Relaxed crystal structures

Sr2NdSbO6 (P21/c), relaxed in r2SCAN:
{"group": "P2_1/c", "cell": {"a": 5.884, "b": 5.999, "c": 10.21, "beta": 124.8}, "sites": [["Sr", "4e", 0.2612, 0.0417, 0.75], ["Nd", "2a", 0, 0, 0], ["Sb", "2d", 0.5, 0, 0.5], ["O", "4e", 0.1816, 0.0313, 0.2716], ["O", "4e", 0.2737, 0.6894, 0.0451], ["O", "4e", 0.3668, 0.2281, 0.0513]]}

Sr2BiSbO6 (P21/c), relaxed in r2SCAN:
{"group": "P2_1/c", "cell": {"a": 5.867, "b": 6, "c": 10.187, "beta": 124.89}, "sites": [["Sr", "4e", 0.2617, 0.0451, 0.7497], ["Bi", "2a", 0, 0, 0], ["Sb", "2d", 0.5, 0, 0.5], ["O", "4e", 0.1772, 0.0341, 0.2714], ["O", "4e", 0.2725, 0.6881, 0.0465], ["O", "4e", 0.3713, 0.2269, 0.0539]]}

TlLa2SbO6 (P21/c), relaxed in r2SCAN:
{"group": "P2_1/n", "cell": {"a": 5.79, "b": 6.363, "c": 8.945, "beta": 90.45}, "sites": [["La", "4e", 0.5041, 0.0112, 0.7218], ["Tl", "2a", 0, 0, 0], ["Sb", "2d", 0, 0, 0.5], ["O", "4e", 0.8662, 0.168, 0.3293], ["O", "4e", 0.2003, 0.6456, 0.0073], ["O", "4e", 0.3632, 0.2932, 0.1464]]}

Sr2SbO2(PO4) (Cmc21), relaxed in r2SCAN:
{"group": "Cmc2_1", "cell": {"a": 9.298, "b": 12.54, "c": 5.502}, "sites": [["Sr", "8b", 0.3007, 0.1182, 0.75], ["Sb", "4a", 0, 0.0743, 0.253], ["P", "4a", 0.5, 0.1787, 0.2986], ["O", "8b", 0.1364, 0.0013, 0.0055], ["O", "4a", 0.5, 0.0691, 0.4311], ["O", "4a", 0.5, 0.1662, 0.0215], ["O", "8b", 0.3624, 0.238, 0.3812]]}

Sr2SbO2(PO4) (P21), relaxed in r2SCAN:
{"group": "P2_1", "cell": {"a": 7.296, "b": 5.456, "c": 8.461, "beta": 107.28}, "sites": [["Sr", "2a", 0.4351, 0.7515, 0.1583], ["Sr", "2a", 0.7939, 0.75, 0.5898], ["Sb", "2a", 0.0865, 0.2591, 0.9398], ["P", "2a", 0.6774, 0.2961, 0.3211], ["O", "2a", 0.1408, 0.0091, 0.1352], ["O", "2a", 0.8685, 0.0096, 0.8658], ["O", "2a", 0.5413, 0.442, 0.3976], ["O", "2a", 0.6663, 0.0198, 0.3503], ["O", "2a", 0.6051, 0.3439, 0.1311], ["O", "2a", 0.8803, 0.3975, 0.3997]]}
